Relaxed point defects in BeZr2Hf4Cl12 (P-1)

Each is one defect in a periodic cell, named by the atoms that it adds and removes. Nearby atoms may have rearranged, and its site needn't be the most stable one. Unless it was free, the lattice is the bulk crystal's, which may come from another functional.

One Cl vacancy (Be4Cl47Hf16Zr8, net moment 1 μB), relaxed in r2SCAN+rVV10:
75
Lattice="10.5171 -7.6854 -0.0164 -10.4932 18.7462 -6.874 -9.7962 8.7023 13.8651" pbc="T T T"
Cl -3.225 10.913 -5.283
Cl -0.815 8.289 -4.729
Hf -0.699 10.869 -4.735
Cl -3.971 8.079 -3.186
Cl -6.417 15.781 -3.161
Cl -1.615 5.448 -2.61
Cl -4.054 13.156 -2.59
Cl 0.861 2.802 -2.131
Hf -1.713 7.909 -2.136
Cl -1.588 10.488 -2.132
Cl 3.247 0.205 -1.58
Cl -9.706 15.548 -1.566
Cl 5.688 -2.415 -1.043
Cl -7.268 12.959 -0.993
Zr -4.606 7.783 -0.744
Zr -7.048 15.483 -0.718
Cl 8.121 -4.988 -0.554
Cl -4.817 10.405 -0.505
Hf -2.463 5.43 -0.248
Hf -4.9 13.143 -0.228
Be -2.436 7.701 0.021
Be -4.876 15.411 0.043
Hf 0.023 2.254 0.263
Hf -2.407 9.972 0.291
Cl -0.044 4.999 0.553
Cl -13.014 20.399 0.587
Zr 2.147 -0.032 0.761
Zr -0.265 7.625 0.785
Cl -10.564 17.827 1.089
Cl 4.816 -0.087 1.603
Cl -8.122 15.254 1.65
Cl -3.294 4.927 2.175
Hf -3.165 7.502 2.176
Cl -5.727 12.621 2.192
Hf -5.598 15.203 2.199
Cl -0.79 2.277 2.624
Cl -3.254 9.962 2.653
Cl 1.547 -0.328 3.199
Cl -0.906 7.333 3.226
Cl -8.873 12.409 3.738
Cl -11.31 20.142 3.767
Cl -6.524 9.8 4.316
Cl -8.946 17.521 4.343
Hf -4.181 4.556 4.776
Cl -4.06 7.133 4.776
Hf -6.617 12.26 4.796
Cl -6.496 14.836 4.791
Cl -1.656 4.507 5.326
Cl -14.613 19.896 5.36
Cl 0.788 1.928 5.894
Cl -12.161 17.323 5.926
Zr -9.509 12.13 6.19
Zr -11.954 19.842 6.209
Cl 3.238 -0.639 6.391
Cl -9.72 14.75 6.417
Hf -7.365 9.789 6.685
Hf -9.796 17.494 6.704
Be -7.338 12.059 6.953
Be -9.787 19.755 6.969
Hf -4.874 6.619 7.203
Hf -7.314 14.33 7.22
Cl -4.96 9.36 7.479
Cl -17.915 24.734 7.51
Zr -2.728 4.276 7.694
Zr -5.166 11.985 7.712
Cl -2.511 6.792 7.982
Cl -15.466 22.186 8.014
Cl -0.065 4.215 8.542
Cl -8.177 9.28 9.114
Hf -8.058 11.854 9.11
Cl -5.721 6.604 9.566
Cl -8.16 14.314 9.583
Cl -3.363 3.977 10.137
Cl -5.797 11.692 10.156
Hf -9.077 8.922 11.713
